Relaxed structures from a DFT study of one Ta atom on free-standing monolayer 1H-MoS2 with Nb in place of one Mo

They can include metastable forms and reference structures, such as a clean host or a free molecule. Learned potentials proposed many of the starting structures, and made any amorphous part.

A slab (Mo26NbS54Ta, net moment 2 μB), relaxed in r2SCAN+rVV10:
82
Lattice="14.2758 8.2421 0 -14.2758 8.2421 0 0 0 17" pbc="T T F"
S -7.94 4.583 6.147
S -4.764 4.58 6.148
S 4.762 4.58 6.148
S 7.937 4.583 6.147
S -6.346 7.326 6.141
S -3.174 7.327 6.141
S -0.001 7.317 6.147
S 3.172 7.327 6.141
S 6.343 7.326 6.141
S -7.929 10.077 6.148
S -4.76 10.073 6.141
S -1.586 10.07 6.148
S 1.583 10.07 6.148
S 4.758 10.073 6.141
S 7.927 10.077 6.148
S -3.179 1.834 6.164
S 3.177 1.835 6.163
S -0.001 1.856 6.172
S -1.593 4.577 6.158
S 1.591 4.576 6.159
S -12.669 7.314 6.171
S -9.518 7.332 6.159
S 9.515 7.332 6.159
S 12.667 7.314 6.171
S -3.169 12.818 6.159
S -0.001 12.815 6.164
S 3.167 12.818 6.159
Nb 0 0.001 7.741
Mo -4.771 2.754 7.712
Mo -1.619 2.757 7.728
Mo 1.617 2.756 7.728
Mo 4.769 2.754 7.712
Mo -9.518 5.495 7.712
Mo -6.349 5.498 7.701
Mo -3.182 5.504 7.704
Mo -0.001 5.494 7.712
Mo 3.179 5.504 7.704
Mo 6.347 5.498 7.701
Mo 9.516 5.495 7.712
Mo -7.92 8.244 7.704
Mo -4.76 8.242 7.698
Mo -1.588 8.238 7.701
Mo 1.586 8.238 7.701
Mo 4.757 8.242 7.698
Mo 7.918 8.244 7.705
Mo -11.081 8.265 7.728
Mo 11.078 8.265 7.728
Mo -6.342 10.991 7.701
Mo -3.177 10.978 7.704
Mo -0.001 10.976 7.712
Mo 3.175 10.978 7.704
Mo 6.339 10.991 7.701
Mo -1.58 13.705 7.728
Mo 1.577 13.705 7.728
S -3.2 1.847 9.287
S 3.198 1.847 9.287
S -7.931 4.578 9.261
S -4.769 4.589 9.262
S -1.603 4.604 9.269
S 1.601 4.604 9.269
S 4.767 4.589 9.262
S 7.928 4.578 9.261
S -9.489 7.328 9.269
S -6.339 7.327 9.259
S -3.177 7.332 9.258
S -0.001 7.327 9.261
S 3.175 7.332 9.258
S 6.336 7.327 9.259
S 9.486 7.327 9.269
S 12.617 7.285 9.348
S -7.918 10.077 9.262
S -4.763 10.067 9.259
S -1.591 10.06 9.262
S 1.589 10.06 9.262
S 4.761 10.067 9.258
S 7.916 10.077 9.262
S -3.188 12.795 9.269
S -0.001 12.79 9.287
S 3.185 12.795 9.269
S -0.002 1.92 9.354
S 1.659 15.524 9.352
Ta -0.001 0.001 10.859

A slab (Mo26NbS54Ta), relaxed in r2SCAN+rVV10:
82
Lattice="14.2758 8.2421 0 -14.2758 8.2421 0 0 0 17" pbc="T T F"
S -7.952 4.59 6.41
S -4.769 4.576 6.395
S -1.592 4.566 6.409
S 1.589 4.566 6.408
S 4.767 4.576 6.395
S 7.949 4.59 6.41
S -9.522 7.329 6.436
S -6.346 7.328 6.393
S -3.178 7.319 6.385
S -0.001 7.313 6.388
S 3.176 7.319 6.385
S 6.344 7.328 6.393
S 9.52 7.33 6.437
S -11.107 10.063 6.444
S -7.924 10.078 6.403
S -4.751 10.083 6.4
S -1.597 10.063 6.407
S 1.595 10.063 6.406
S 4.749 10.083 6.4
S 7.922 10.078 6.403
S 11.104 10.062 6.445
S -0.001 1.832 6.471
S -3.147 12.844 6.466
S -0.001 12.792 6.493
S 3.145 12.844 6.466
S -1.591 15.552 6.541
S 1.589 15.552 6.541
Mo 3.18 5.498 7.95
Mo -4.757 8.241 7.946
Mo -1.593 8.22 7.948
Mo 1.591 8.221 7.948
Mo 4.755 8.241 7.946
Mo -4.776 2.759 7.967
Mo -1.602 2.772 8.002
Mo 1.6 2.772 8.002
Mo 4.774 2.759 7.967
Mo -9.508 5.502 7.993
Mo -6.348 5.499 7.954
Mo -3.182 5.498 7.95
Mo -0.001 5.495 7.956
Mo 6.346 5.499 7.954
Mo 9.506 5.501 7.993
Mo -7.911 8.248 7.965
Mo 7.909 8.248 7.966
Mo -11.048 8.264 8.033
Mo 11.046 8.264 8.034
Mo -0.001 10.909 7.987
Mo -6.339 10.993 7.959
Mo -3.176 10.974 7.976
Mo 3.174 10.974 7.976
Mo 6.336 10.993 7.959
Mo -1.549 13.693 8.05
Nb -0.001 0.023 8.116
Mo 1.546 13.693 8.05
S -7.917 4.574 9.526
S -4.769 4.594 9.512
S -1.599 4.617 9.525
S 1.597 4.617 9.525
S 4.767 4.594 9.512
S 7.914 4.574 9.526
S -6.326 7.327 9.511
S -3.181 7.319 9.505
S -0.001 7.316 9.506
S 3.179 7.319 9.505
S 6.324 7.327 9.511
S -1.612 10.01 9.528
S 1.61 10.009 9.529
S -7.912 10.083 9.519
S -4.766 10.06 9.517
S 4.764 10.06 9.517
S 7.91 10.083 9.52
S -3.217 1.89 9.553
S 3.215 1.889 9.552
S -0.001 1.951 9.606
S -9.441 7.331 9.554
S 9.439 7.33 9.554
S -3.196 12.791 9.552
S 3.193 12.792 9.552
S -0.002 12.604 9.67
S -12.486 7.477 9.828
S 12.484 7.476 9.827
Ta -0.001 14.632 10.615

A slab (Mo26NbS54Ta, net moment 2 μB), relaxed in r2SCAN+rVV10:
82
Lattice="14.2758 8.2421 0 -14.2758 8.2421 0 0 0 17" pbc="T T F"
S -3.172 1.832 6.249
S 3.177 1.837 6.193
S 0.004 1.871 6.213
S -7.929 4.584 6.183
S -4.757 4.591 6.199
S -1.591 4.578 6.238
S 1.59 4.604 6.189
S 4.76 4.587 6.182
S 7.932 4.578 6.185
S -9.513 7.329 6.184
S -6.342 7.328 6.186
S -3.174 7.321 6.202
S -0.002 7.326 6.199
S 3.173 7.338 6.183
S 6.349 7.331 6.183
S 9.517 7.326 6.207
S 12.648 7.313 6.204
S -7.928 10.075 6.181
S -4.759 10.07 6.188
S -1.59 10.069 6.196
S 1.581 10.078 6.187
S 4.759 10.078 6.178
S 7.93 10.078 6.188
S -3.177 12.814 6.199
S -0.009 12.824 6.203
S 3.174 12.817 6.184
S 1.61 15.552 6.183
Mo 4.769 2.754 7.74
Mo -9.515 5.495 7.74
Mo -6.353 5.502 7.749
Mo 3.183 5.513 7.745
Mo 6.345 5.498 7.739
Mo -11.085 8.244 7.75
Mo -7.927 8.244 7.74
Mo -4.763 8.245 7.75
Mo 4.761 8.249 7.737
Mo 1.59 8.251 7.746
Mo -6.347 10.988 7.741
Mo -0.002 10.988 7.75
Mo 3.176 10.988 7.739
Mo 6.338 10.993 7.739
Mo -4.787 2.768 7.754
Mo -1.586 2.751 7.783
Mo 1.621 2.794 7.752
Mo -3.192 5.503 7.771
Mo 0.019 5.506 7.765
Mo -1.588 8.241 7.757
Mo 7.923 8.243 7.751
Mo 11.074 8.228 7.797
Mo -3.18 10.982 7.751
Mo -4.768 13.727 7.754
Mo -1.6 13.72 7.767
Mo 1.597 13.719 7.752
Nb 0.003 16.465 7.782
S -4.787 4.595 9.322
S 1.618 4.612 9.319
S 4.768 4.587 9.297
S 7.919 4.571 9.301
S -9.504 7.325 9.3
S -6.353 7.333 9.304
S -3.181 7.344 9.317
S 0.009 7.346 9.313
S 3.182 7.343 9.3
S 6.337 7.327 9.299
S 9.476 7.299 9.323
S -11.075 10.079 9.3
S -7.928 10.075 9.297
S -4.768 10.074 9.305
S -1.588 10.074 9.308
S 1.591 10.079 9.301
S 4.757 10.075 9.296
S 7.901 10.076 9.306
S -3.188 12.802 9.315
S 0.004 12.812 9.309
S 3.185 12.809 9.301
S 6.336 12.823 9.299
S 1.642 15.532 9.335
S 0.075 1.864 9.363
S -1.584 4.604 9.378
S 10.996 10.043 9.405
S -1.622 15.531 9.358
Ta -1.595 2.615 10.822

A slab (Mo26NbS54Ta), relaxed in r2SCAN+rVV10:
82
Lattice="14.2758 8.2421 0 -14.2758 8.2421 0 0 0 17" pbc="T T F"
S -4.764 4.557 6.148
S 4.761 4.557 6.148
S -6.346 7.304 6.141
S -3.174 7.304 6.141
S -0.002 7.295 6.147
S 3.171 7.304 6.141
S 6.343 7.304 6.141
S -1.586 10.047 6.148
S 1.583 10.047 6.148
S -7.93 10.055 6.147
S -4.76 10.051 6.141
S 4.757 10.051 6.141
S 7.927 10.054 6.148
S -6.339 12.803 6.147
S 6.336 12.803 6.147
S -0.002 1.833 6.172
S -1.593 4.554 6.159
S 1.59 4.554 6.159
S -9.518 7.31 6.159
S 9.515 7.31 6.159
S -11.099 10.055 6.164
S 11.096 10.055 6.164
S -3.169 12.795 6.159
S -0.002 12.792 6.164
S 3.166 12.795 6.159
S -1.609 15.534 6.172
S 1.606 15.534 6.172
Mo -1.619 2.734 7.729
Mo 1.616 2.734 7.728
Mo -6.35 5.475 7.701
Mo -3.182 5.481 7.704
Mo -0.002 5.472 7.713
Mo 3.179 5.482 7.704
Mo 6.347 5.475 7.701
Mo -11.081 8.242 7.728
Mo -7.92 8.222 7.704
Mo -4.76 8.22 7.698
Mo -1.589 8.215 7.701
Mo 1.585 8.215 7.701
Mo 4.757 8.22 7.698
Mo 7.917 8.222 7.704
Mo 11.078 8.242 7.728
Mo -9.507 10.974 7.712
Mo -6.342 10.969 7.701
Mo -3.178 10.955 7.704
Mo -0.002 10.954 7.712
Mo 3.175 10.955 7.704
Mo 6.339 10.968 7.701
Mo 9.504 10.974 7.712
Mo -4.76 13.714 7.712
Mo -1.58 13.682 7.728
Mo 1.577 13.682 7.728
Mo 4.757 13.714 7.712
Nb -0.002 16.462 7.742
S -4.77 4.567 9.262
S -1.604 4.582 9.269
S 1.601 4.582 9.269
S 4.767 4.567 9.262
S -9.489 7.305 9.269
S -6.339 7.304 9.258
S -3.178 7.31 9.258
S -0.002 7.306 9.261
S 3.175 7.31 9.258
S 6.336 7.304 9.258
S 9.486 7.305 9.269
S -4.763 10.045 9.258
S -1.592 10.038 9.262
S 1.589 10.038 9.262
S 4.76 10.045 9.258
S -11.077 10.067 9.287
S -7.918 10.055 9.262
S 7.915 10.054 9.262
S 11.074 10.067 9.287
S -6.348 12.798 9.261
S -3.188 12.772 9.269
S -0.001 12.768 9.287
S 3.185 12.772 9.269
S 6.345 12.798 9.261
S -0.001 1.896 9.353
S -1.664 15.502 9.353
S 1.659 15.504 9.351
Ta -0.004 16.461 10.859

A slab (Mo26NbS54Ta, net moment 2 μB), relaxed in r2SCAN+rVV10:
82
Lattice="14.2758 8.2421 0 -14.2758 8.2421 0 0 0 17" pbc="T T F"
S 0.012 1.927 5.862
S -1.592 4.602 5.942
S 11.095 10.034 5.95
S -3.225 12.796 5.919
S -1.631 15.516 5.88
S 1.649 15.528 5.922
S -7.93 4.579 5.975
S -4.759 4.57 5.962
S 1.605 4.603 5.955
S 4.767 4.583 5.97
S 7.928 4.585 5.966
S -9.51 7.335 5.976
S -6.343 7.321 5.968
S -3.173 7.331 5.957
S 0.01 7.332 5.961
S 3.184 7.333 5.972
S 6.355 7.329 5.97
S 9.55 7.344 5.972
S -11.089 10.071 5.968
S -7.927 10.072 5.969
S -4.769 10.064 5.957
S -1.575 10.07 5.96
S 1.583 10.07 5.978
S 4.763 10.074 5.978
S 7.934 10.071 5.969
S 0.038 12.79 5.953
S 3.183 12.812 5.976
Nb -0.027 0.052 7.371
Mo -1.591 13.679 7.445
Mo -1.596 2.755 7.481
Mo 1.594 2.768 7.501
Mo 4.766 2.752 7.526
Mo -9.515 5.499 7.534
Mo -6.338 5.49 7.525
Mo -3.172 5.498 7.51
Mo 0.004 5.499 7.509
Mo 3.179 5.502 7.525
Mo 6.351 5.498 7.527
Mo -7.921 8.242 7.53
Mo -4.757 8.241 7.52
Mo -1.584 8.238 7.516
Mo 1.592 8.238 7.529
Mo 4.77 8.242 7.532
Mo 7.945 8.243 7.522
Mo 11.176 8.234 7.522
Mo -11.089 8.256 7.531
Mo -6.342 10.99 7.52
Mo -3.178 10.98 7.501
Mo -0.009 10.977 7.533
Mo 3.175 10.987 7.536
Mo 6.352 10.989 7.531
Mo 9.529 10.976 7.516
Mo -4.75 13.74 7.513
Mo 1.595 13.718 7.522
S -0.032 1.839 9.045
S -3.166 12.829 9.048
S -3.129 1.814 9.061
S 3.171 1.855 9.072
S -7.922 4.58 9.086
S -4.744 4.568 9.073
S -1.588 4.574 9.055
S 1.584 4.581 9.072
S 4.765 4.583 9.082
S 7.941 4.585 9.076
S -12.688 7.325 9.138
S -9.504 7.335 9.086
S -6.333 7.322 9.082
S -3.17 7.321 9.072
S -0.001 7.318 9.075
S 3.181 7.325 9.087
S 6.363 7.326 9.086
S 9.562 7.329 9.059
S -7.922 10.079 9.083
S -4.754 10.076 9.074
S -1.605 10.059 9.073
S 1.586 10.061 9.086
S 4.768 10.072 9.09
S 7.947 10.07 9.082
S 0.014 12.819 9.143
S 3.178 12.818 9.088
Ta -0.79 15.117 9.585
S 12.088 7.457 11.138

A slab (Mo26NbS54Ta, net moment 2 μB), relaxed in r2SCAN+rVV10:
82
Lattice="14.2758 8.2421 0 -14.2758 8.2421 0 0 0 17" pbc="T T F"
S -3.746 12.647 6.429
S -4.988 9.944 6.736
S -3.173 7.356 6.823
S -1.544 10.293 6.817
S 0.454 12.724 6.805
S -4.755 4.586 6.869
S -1.574 4.584 6.884
S 1.59 4.597 6.918
S 4.715 4.578 6.93
S 7.762 4.588 6.868
S -6.413 7.288 6.88
S 3.196 7.33 6.916
S 6.33 7.338 6.924
S 0.02 7.368 6.851
S 9.527 7.397 6.915
S -8.038 10.054 6.905
S 1.701 10.051 6.912
S 4.793 10.08 6.936
S 7.932 10.08 6.916
S 6.353 12.813 6.929
S 0.008 1.84 6.975
S 3.141 1.824 6.987
S -9.542 7.331 6.973
S 11.131 10.038 6.97
S 3.266 12.839 7.006
S -12.654 7.335 7.06
S -1.561 15.312 7.318
Mo -1.727 12.843 7.477
Mo -3.442 10.885 8.221
Mo 9.41 5.506 8.339
Mo -3.167 5.537 8.402
Mo -0.009 5.547 8.434
Mo -4.809 8.226 8.385
Mo -1.585 8.318 8.355
Mo -6.422 10.96 8.404
Mo -4.756 2.782 8.455
Mo -1.593 2.795 8.498
Mo 1.585 2.812 8.522
Mo 4.727 2.763 8.506
Mo -9.44 5.506 8.537
Mo -6.328 5.49 8.452
Mo 3.163 5.517 8.483
Mo 6.294 5.5 8.482
Mo -7.942 8.24 8.485
Mo 1.605 8.242 8.457
Mo 7.92 8.247 8.478
Mo 4.769 8.251 8.488
Mo 0.193 11.007 8.468
Mo 3.248 10.972 8.525
Mo 6.372 10.989 8.493
Mo -11.067 8.26 8.582
Mo 11.03 8.269 8.607
Mo 1.731 13.721 8.637
Nb 0.071 0.081 8.669
S -3.091 12.761 9.636
Ta -1.091 14.1 9.551
S -1.668 10.167 9.834
S -3.152 7.395 9.921
S -4.824 10.044 9.947
S -3.225 1.951 10.05
S -4.721 4.628 9.993
S -1.602 4.669 9.995
S 1.557 4.668 10.038
S -6.321 7.321 10.001
S 3.17 7.336 10.035
S 6.339 7.329 10.044
S 9.444 7.264 10.037
S -0.059 7.396 9.964
S -7.941 10.084 10.029
S 7.959 10.083 10.032
S -6.345 12.801 9.973
S 3.169 1.89 10.093
S 0.01 2.009 10.14
S -7.848 4.572 10.059
S 4.735 4.6 10.058
S -9.452 7.341 10.103
S 1.658 10.004 10.068
S 4.818 10.056 10.072
S 3.344 12.791 10.124
S -12.597 7.351 10.223
S 0.42 12.6 10.414
S 12.522 7.797 10.571

A slab (Mo26NbS54Ta, net moment 2 μB), relaxed in r2SCAN+rVV10:
82
Lattice="14.2758 8.2421 0 -14.2758 8.2421 0 0 0 17" pbc="T T F"
S 12.657 7.616 6.763
S -5.007 9.965 6.827
S 1.832 9.967 6.829
S 3.141 1.865 6.943
S -3.192 1.956 6.935
S 0.01 1.995 6.909
S -7.933 4.582 6.933
S -4.771 4.632 6.934
S 1.6 4.643 6.933
S 4.76 4.585 6.934
S 7.903 4.592 6.95
S -1.591 4.657 6.941
S -9.528 7.329 6.938
S -6.41 7.295 6.933
S 3.243 7.302 6.933
S 6.368 7.334 6.939
S -12.645 7.371 6.922
S -3.194 7.355 6.947
S 0.02 7.357 6.948
S 9.504 7.385 6.944
S -8.027 10.069 6.934
S -1.59 10.074 6.94
S 4.854 10.07 6.932
S 7.958 10.107 6.936
S -3.241 12.811 6.958
S 0.056 12.808 6.958
S 3.195 12.831 6.953
Nb 0.054 0.155 8.5
Mo -4.763 2.825 8.499
Mo -1.599 2.848 8.5
Mo 1.586 2.841 8.5
Mo 4.713 2.765 8.5
Mo -9.503 5.498 8.5
Mo -6.372 5.496 8.499
Mo -3.191 5.545 8.499
Mo 0.016 5.546 8.499
Mo 3.201 5.506 8.499
Mo 6.333 5.501 8.5
Mo 9.461 5.564 8.5
Mo -7.972 8.24 8.499
Mo -4.853 8.212 8.499
Mo -1.588 8.229 8.499
Mo 1.682 8.215 8.499
Mo 4.808 8.245 8.499
Mo -11.091 8.272 8.5
Mo 7.937 8.278 8.5
Mo 11.054 8.394 8.5
Mo -3.645 10.754 8.499
Mo 0.467 10.758 8.5
Mo -6.458 10.96 8.499
Mo 3.286 10.956 8.5
Mo 6.389 11.004 8.499
Mo -1.591 11.919 8.5
Mo 1.631 13.805 8.5
Ta -1.594 14.321 8.5
S 7.903 4.592 10.05
S -3.241 12.811 10.042
S 0.056 12.807 10.042
S 3.195 12.831 10.047
S 3.141 1.866 10.056
S -3.192 1.957 10.064
S 0.01 1.995 10.09
S -7.933 4.582 10.066
S -4.771 4.632 10.065
S 1.6 4.643 10.066
S 4.759 4.585 10.065
S -1.591 4.657 10.058
S -9.527 7.329 10.062
S -6.41 7.295 10.066
S 3.242 7.302 10.066
S 6.368 7.334 10.06
S -12.645 7.371 10.078
S -3.194 7.355 10.052
S 0.02 7.357 10.051
S 9.503 7.385 10.056
S -8.027 10.069 10.065
S -1.59 10.073 10.059
S 4.855 10.069 10.067
S 7.958 10.107 10.063
S 12.657 7.616 10.237
S -5.007 9.965 10.171
S 1.833 9.967 10.17

A slab (Mo26NbS54Ta, net moment 2 μB), relaxed in r2SCAN+rVV10:
82
Lattice="14.2758 8.2421 0 -14.2758 8.2421 0 0 0 17" pbc="T T F"
S 12.521 7.798 6.428
S 0.419 12.6 6.584
S -12.597 7.353 6.775
S 3.17 1.891 6.906
S 0.01 2.01 6.859
S -7.849 4.571 6.941
S 4.735 4.6 6.943
S -9.453 7.34 6.896
S 1.657 10.004 6.931
S 4.818 10.056 6.928
S 3.343 12.791 6.874
S -3.225 1.951 6.951
S -4.722 4.627 7.008
S -1.603 4.669 7.004
S 1.557 4.669 6.961
S -6.322 7.32 6.999
S 3.17 7.337 6.965
S 6.339 7.329 6.957
S 9.445 7.264 6.964
S -0.059 7.396 7.036
S -7.941 10.084 6.97
S 7.958 10.082 6.969
S -6.344 12.801 7.029
S -3.153 7.394 7.079
S -4.826 10.043 7.051
S -1.67 10.166 7.164
S -3.091 12.76 7.364
Ta -1.089 14.103 7.448
Nb 0.072 0.082 8.331
Mo -11.067 8.261 8.417
Mo 11.031 8.269 8.393
Mo 1.731 13.723 8.36
Mo -4.756 2.782 8.545
Mo -1.593 2.795 8.501
Mo 1.585 2.812 8.477
Mo 4.727 2.764 8.494
Mo -9.441 5.505 8.463
Mo -6.329 5.489 8.548
Mo 3.163 5.518 8.517
Mo 6.294 5.501 8.518
Mo -7.943 8.24 8.515
Mo 1.604 8.243 8.543
Mo 7.92 8.246 8.523
Mo 4.769 8.251 8.512
Mo 0.19 11.007 8.53
Mo 3.246 10.972 8.474
Mo 6.372 10.989 8.508
Mo -3.167 5.537 8.598
Mo -0.009 5.548 8.566
Mo -4.81 8.225 8.614
Mo -1.586 8.318 8.645
Mo -6.422 10.959 8.595
Mo 9.412 5.504 8.662
Mo -3.444 10.884 8.776
Mo -1.733 12.846 9.517
S -1.56 15.315 9.684
S -12.654 7.335 9.939
S 0.009 1.841 10.024
S 3.14 1.824 10.012
S -9.543 7.331 10.027
S 11.132 10.038 10.03
S 3.263 12.84 9.993
S -4.755 4.585 10.131
S -1.575 4.584 10.116
S 1.59 4.597 10.082
S 4.715 4.578 10.07
S 7.762 4.587 10.131
S -6.414 7.287 10.12
S 3.195 7.331 10.084
S 6.33 7.338 10.076
S 0.02 7.369 10.148
S 9.528 7.397 10.085
S -8.039 10.053 10.095
S 1.699 10.053 10.088
S 4.791 10.081 10.064
S 7.931 10.08 10.084
S 6.351 12.813 10.071
S -3.174 7.356 10.177
S -1.545 10.293 10.181
S 0.449 12.727 10.191
S -4.989 9.943 10.263
S -3.747 12.645 10.572

A slab (Mo26NbS54Ta, net moment 2 μB), relaxed in r2SCAN+rVV10:
82
Lattice="14.2758 8.2421 0 -14.2758 8.2421 0 0 0 17" pbc="T T F"
S 12.457 7.972 6.552
S 0.515 12.345 6.615
Ta -0.905 14.146 6.905
S 1.51 15.473 6.941
S 3.158 1.847 7.1
S -0.017 1.972 7.105
S -9.501 7.308 7.099
S -7.918 10.08 7.138
S 3.29 12.751 7.121
S -3.267 1.977 7.195
S -7.899 4.563 7.178
S -4.771 4.617 7.207
S -1.609 4.635 7.188
S 1.583 4.615 7.175
S 4.755 4.58 7.162
S 7.944 4.592 7.184
S -6.338 7.327 7.166
S -3.175 7.334 7.195
S 0.004 7.315 7.203
S 3.194 7.299 7.201
S 6.34 7.323 7.191
S 9.474 7.338 7.178
S 1.666 9.923 7.187
S -1.596 10.048 7.18
S 4.795 10.034 7.185
S -4.739 10.086 7.189
S 7.92 10.089 7.205
S -3.029 12.905 7.308
Mo -11.136 8.217 8.594
Nb 14.192 8.277 8.573
Mo 1.605 13.627 8.558
Mo -1.618 2.806 8.724
Mo 1.592 2.763 8.689
Mo -9.502 5.493 8.694
Mo -6.355 5.517 8.749
Mo 3.18 5.478 8.744
Mo 6.336 5.481 8.731
Mo -7.946 8.245 8.686
Mo 7.918 8.249 8.749
Mo -4.771 8.25 8.736
Mo 11.069 8.316 8.663
Mo 0.057 10.938 8.659
Mo 3.209 10.946 8.72
Mo -9.527 10.969 8.683
Mo -6.348 10.99 8.723
Mo -4.802 2.802 8.777
Mo -3.184 5.524 8.766
Mo -0.007 5.498 8.755
Mo 9.501 5.523 8.762
Mo -1.583 8.241 8.751
Mo 1.611 8.183 8.773
Mo 4.768 8.223 8.762
Mo -3.159 10.975 8.769
Mo 6.341 10.986 8.757
Mo -1.62 13.701 9.148
S 1.553 15.505 10.104
S -0.005 1.839 10.24
S -9.581 7.348 10.207
S -11.125 10.005 10.201
S 3.163 12.822 10.219
S -3.193 1.859 10.276
S 4.757 4.529 10.277
S -7.953 4.599 10.294
S -4.781 4.626 10.332
S -1.596 4.595 10.317
S 1.59 4.551 10.29
S 7.905 4.573 10.29
S -0.009 7.314 10.324
S 3.196 7.286 10.328
S 6.351 7.301 10.307
S -6.384 7.356 10.283
S -3.186 7.355 10.311
S 9.531 7.364 10.28
S 12.659 7.47 10.314
S 1.6 10.046 10.275
S -7.955 10.062 10.253
S -4.778 10.064 10.294
S -1.542 10.082 10.28
S 4.762 10.062 10.314
S 7.909 10.075 10.326
S 0.154 12.735 10.277
S -3.355 12.73 10.448

A slab (Mo26NbS54Ta, net moment 2 μB), relaxed in r2SCAN+rVV10:
82
Lattice="14.2758 8.2421 0 -14.2758 8.2421 0 0 0 17" pbc="T T F"
S -2.034 15.189 6.434
S 0.083 2.358 6.651
S -3.042 1.766 6.8
S -4.75 4.577 6.845
S 9.291 7.194 6.787
S 7.924 10.025 6.843
S -1.597 4.757 6.86
S -6.354 7.326 6.938
S 3.159 7.334 6.948
S 6.263 7.251 6.926
S -3.193 7.392 6.903
S 0 7.4 6.916
S -1.608 10.097 6.931
S 1.582 10.087 6.928
S 4.756 10.051 6.895
S -3.276 12.696 6.905
S 0.069 12.818 6.932
S 6.348 12.802 6.902
S 4.707 4.492 7.024
S 1.625 4.695 6.969
S -9.502 7.293 7.003
S -8.02 10.048 7.036
S -4.829 10.066 6.954
S -6.451 12.736 6.953
S 3.161 12.851 7.004
S -11.166 9.972 7.177
S -12.83 7.482 7.437
Ta 13.522 8.592 7.444
Mo 10.906 8.061 8.261
Mo -1.541 2.947 8.388
Mo 9.428 5.447 8.449
Mo -6.318 5.453 8.445
Mo -3.198 5.547 8.427
Mo 7.881 8.191 8.427
Mo 9.552 10.947 8.351
Mo 6.372 10.952 8.428
Mo -1.612 13.673 8.351
Mo 3.177 5.544 8.549
Mo 6.297 5.452 8.533
Mo -0.011 5.607 8.488
Mo -4.768 8.244 8.492
Mo 4.747 8.242 8.482
Mo -1.597 8.278 8.478
Mo 1.576 8.277 8.495
Mo -3.22 10.96 8.499
Mo -0.01 11 8.49
Mo 3.2 10.957 8.478
Mo 4.826 13.688 8.535
Mo 1.516 2.942 8.603
Mo -7.902 8.193 8.554
Mo -9.573 10.947 8.635
Mo -6.393 10.953 8.55
Mo 1.593 13.669 8.645
Mo -10.932 8.064 8.742
S 12.783 7.465 9.596
Nb -13.545 8.585 9.631
S 11.141 9.977 9.817
S 7.995 10.047 9.946
S -4.728 4.497 9.955
S -1.648 4.707 10.014
S -3.181 7.338 10.026
S 6.328 7.325 10.039
S 9.468 7.288 9.989
S -1.604 10.085 10.048
S 1.588 10.093 10.045
S 4.808 10.061 10.022
S 6.432 12.734 10.026
S -3.186 12.846 9.982
S 4.729 4.58 10.135
S 1.577 4.762 10.118
S -6.281 7.252 10.051
S -0.021 7.402 10.058
S 3.171 7.391 10.071
S -7.942 10.026 10.138
S -4.776 10.051 10.081
S 3.262 12.685 10.08
S -6.372 12.801 10.078
S -0.088 12.811 10.058
S 3.02 1.772 10.197
S -9.304 7.193 10.198
S -0.104 2.392 10.328
S 2.053 15.162 10.566

A slab (Mo26NbS54Ta, net moment 2 μB), relaxed in r2SCAN+rVV10:
82
Lattice="14.2758 8.2421 0 -14.2758 8.2421 0 0 0 17" pbc="T T F"
S 0.22 2.506 6.567
S -2.06 15.04 6.567
Ta -0.8 0.461 6.898
S -3.024 1.745 6.904
S -4.738 4.583 7.02
S -1.558 4.729 7.027
S 9.401 7.226 7.027
S 7.937 10.053 7.02
S -7.947 4.588 7.063
S 4.769 4.592 7.135
S 1.693 4.742 7.129
S -9.561 7.344 7.123
S -6.355 7.32 7.087
S 6.317 7.308 7.101
S -3.171 7.358 7.101
S 0.026 7.39 7.114
S 3.192 7.376 7.129
S -4.792 10.031 7.129
S -11.071 10.086 7.128
S -7.939 10.062 7.125
S -1.593 10.057 7.135
S 1.592 10.086 7.125
S 4.759 10.084 7.087
S -3.261 12.646 7.129
S -6.388 12.765 7.114
S 0.005 12.786 7.128
S 3.134 12.85 7.123
S -12.91 7.453 7.293
Mo -4.698 2.712 8.515
Mo -1.451 2.867 8.481
Mo 11.067 8.064 8.481
Mo 1.64 2.859 8.624
Mo -6.332 5.467 8.606
Mo -3.166 5.502 8.61
Mo 7.927 8.232 8.61
Mo 6.375 10.991 8.606
Mo -1.657 13.633 8.624
Mo 4.769 2.757 8.688
Mo -9.521 5.496 8.652
Mo 6.348 5.488 8.683
Mo 0.028 5.567 8.653
Mo 3.226 5.57 8.707
Mo -7.935 8.219 8.663
Mo -4.777 8.21 8.669
Mo -1.579 8.241 8.683
Mo -11.105 8.28 8.714
Mo 1.606 8.274 8.692
Mo 4.777 8.273 8.669
Mo -3.211 10.905 8.707
Mo -6.363 10.956 8.693
Mo -0.004 10.975 8.688
Mo 3.19 11.004 8.663
Mo -4.808 13.676 8.653
Mo 1.552 13.718 8.714
Nb -0.046 0.026 9.225
S -3.065 1.769 9.969
S -4.728 4.494 10.122
S 8.019 10.089 10.122
S 3.165 1.88 10.228
S -7.903 4.562 10.175
S -1.579 4.594 10.158
S 1.624 4.652 10.22
S -9.5 7.316 10.226
S -6.351 7.262 10.204
S -3.179 7.289 10.212
S 6.374 7.35 10.212
S 9.507 7.312 10.158
S 0.013 7.35 10.245
S -7.942 10.039 10.241
S 1.611 10.1 10.241
S 4.811 10.11 10.204
S -6.359 12.797 10.245
S -3.217 12.75 10.22
S -0.046 12.802 10.228
S 3.189 12.811 10.226
S 0.024 2.115 10.281
S 4.784 4.59 10.258
S 3.208 7.391 10.259
S -4.797 10.01 10.259
S -1.584 10.046 10.258
S -1.82 15.405 10.282
S -12.513 7.223 10.433
